BaAu2SnTe3Se (P1)

BaAu2SnTe3Se was built from BaAu2SnS4 (I222; itself a constructed crystal) by replacing 25% of the S by Se in an ordered pattern, then replacing S by Te.

PBEsol: plane-wave DFT (our DFT code), gave the structure
HSE06: hybrid DFT (VASP), at the PBEsol geometry
r2SCAN: meta-GGA DFT (VASP), at the PBEsol geometry
rMS-RPBEl: meta-GGA DFT (VASP), at the PBEsol geometry

Computing times, on virtual CPUs of a shared AMD EPYC server
Method | k-points | One run
PBEsol (our DFT code) | 5×5×6 | 2.8 min on 1 CPU
r2SCAN (VASP) | 5×5×6 | not given
rMS-RPBEl (VASP) | 5×5×6 | not given
HSE06 (VASP) | 3×3×3 | not given
HISS (our DFT code) | 4×4×4 | 2.3 min on 4 CPUs
One run is the wall time to compute the 8-atom cell from scratch, at fixed geometry with those k-points, plus any analysis of its bands, orbitals and charges, which differs between methods. Semilocal runs correct the energies, forces and stresses of HISS (our DFT code) for a coarse k-mesh, and a single run's time leaves them out.

Spin-orbit coupling is left out of the properties listed below, though the crystal holds Te. rMS-RPBEl is a regularised meta-GGA “made simple”, meant for molecules on metals. rMS-RPBEl typically makes a semiconductor's gap 0.8 eV too narrow.

The crystal is triclinic (P1). Its primitive cell in JSON:
{"lattice_angstrom": [[-3.6658, 4.0412, 4.3341], [3.6455, -4.083, 4.3554], [3.591, 4.0188, -4.3724]], "species": ["Se", "Te", "Te", "Te", "Sn", "Ba", "Au", "Au"], "fractional": [[0.4986, 0.5199, 0.3918], [0.129, 0.0815, 0.5668], [0.4767, 0.9059, 0.0282], [0.8861, 0.491, 0.0015], [0.4918, 0.5049, 0.0099], [0.9726, 0.995, 0.9668], [0.6852, 0.1727, 0.5188], [0.36, 0.829, 0.5163]]}

Sn has 1 Se at 2.59 and 3 Te at 2.78 to 2.79 Å.

Property | Method and value
Band gap (eV) | HSE06 gives 0.39, r2SCAN gives 0.17, rMS-RPBEl gives 0.12
Formation energy (eV/atom) | PBEsol gives −0.535
Volume per atom (Å³) | PBEsol gives 31.67

The hybrid HISS in our DFT code disagrees on the band gap, giving 1.49 eV. The machine-learned potential SevenNet-0 has no result, as it relaxes the crystal to another structure.